Relaxed crystal structures

Hf15WC16 (Im-3m), relaxed in r2SCAN:
{"group": "Im-3m", "cell": {"a": 9.236}, "sites": [["W", "2a", 0, 0, 0], ["Hf", "6b", 0, 0.5, 0.5], ["Hf", "24h", 0, 0.2496, 0.2496], ["C", "12e", 0.2427, 0, 0], ["C", "8c", 0.25, 0.25, 0.25], ["C", "12d", 0.25, 0, 0.5]]}

Hf15ReC16 (Im-3m), relaxed in r2SCAN:
{"group": "Im-3m", "cell": {"a": 9.23}, "sites": [["Re", "2a", 0, 0, 0], ["Hf", "6b", 0, 0.5, 0.5], ["Hf", "24h", 0, 0.2492, 0.2492], ["C", "12e", 0.2443, 0, 0], ["C", "8c", 0.25, 0.25, 0.25], ["C", "12d", 0.25, 0, 0.5]]}

Hf15MoC16 (Im-3m), relaxed in r2SCAN:
{"group": "Im-3m", "cell": {"a": 9.238}, "sites": [["Mo", "2a", 0, 0, 0], ["Hf", "6b", 0, 0.5, 0.5], ["Hf", "24h", 0, 0.2494, 0.2494], ["C", "12e", 0.2446, 0, 0], ["C", "8c", 0.25, 0.25, 0.25], ["C", "12d", 0.25, 0, 0.5]]}

DyHf15C16 (Im-3m), relaxed in r2SCAN:
{"group": "Im-3m", "cell": {"a": 9.327}, "sites": [["Dy", "2a", 0, 0, 0], ["Hf", "6b", 0, 0.5, 0.5], ["Hf", "24h", 0, 0.2507, 0.2507], ["C", "12e", 0.2576, 0, 0], ["C", "8c", 0.25, 0.25, 0.25], ["C", "12d", 0.25, 0, 0.5]]}

Hf15MoC16 (P63/mmc), relaxed in r2SCAN:
{"group": "P6_3/mmc", "cell": {"a": 3.263, "c": 85.502}, "sites": [["Hf", "2a", 0, 0, 0], ["C", "4f", "1/3", "2/3", 0.0157], ["Hf", "4f", "2/3", "1/3", 0.0314], ["C", "4e", 0, 0, 0.0471], ["Hf", "4f", "1/3", "2/3", 0.0628], ["C", "4f", "2/3", "1/3", 0.0785], ["Hf", "4e", 0, 0, 0.0942], ["C", "4f", "1/3", "2/3", 0.11], ["Hf", "4f", "2/3", "1/3", 0.1256], ["C", "4e", 0, 0, 0.1414], ["Hf", "4f", "1/3", "2/3", 0.157], ["C", "4f", "2/3", "1/3", 0.1729], ["Hf", "4e", 0, 0, 0.1884], ["C", "4f", "1/3", "2/3", 0.2044], ["Hf", "4f", "2/3", "1/3", 0.2199], ["C", "4e", 0, 0, 0.2356], ["Mo", "2c", "1/3", "2/3", 0.25]]}

Hf15MoC16 (R-3m), relaxed in r2SCAN:
{"group": "R-3m", "cell": {"a": 3.268, "c": 128.027}, "sites": [["Mo", "3a", 0, 0, 0], ["Hf", "3b", 0, 0, 0.5], ["C", "6c", 0, 0, 0.0303], ["Hf", "6c", 0, 0, 0.0619], ["C", "6c", 0, 0, 0.0933], ["Hf", "6c", 0, 0, 0.1247], ["C", "6c", 0, 0, 0.1562], ["Hf", "6c", 0, 0, 0.1876], ["C", "6c", 0, 0, 0.2191], ["Hf", "6c", 0, 0, 0.2505], ["C", "6c", 0, 0, 0.2821], ["Hf", "6c", 0, 0, 0.3134], ["C", "6c", 0, 0, 0.3428], ["Hf", "6c", 0, 0, 0.3743], ["C", "6c", 0, 0, 0.4056], ["Hf", "6c", 0, 0, 0.4371], ["C", "6c", 0, 0, 0.4686]]}
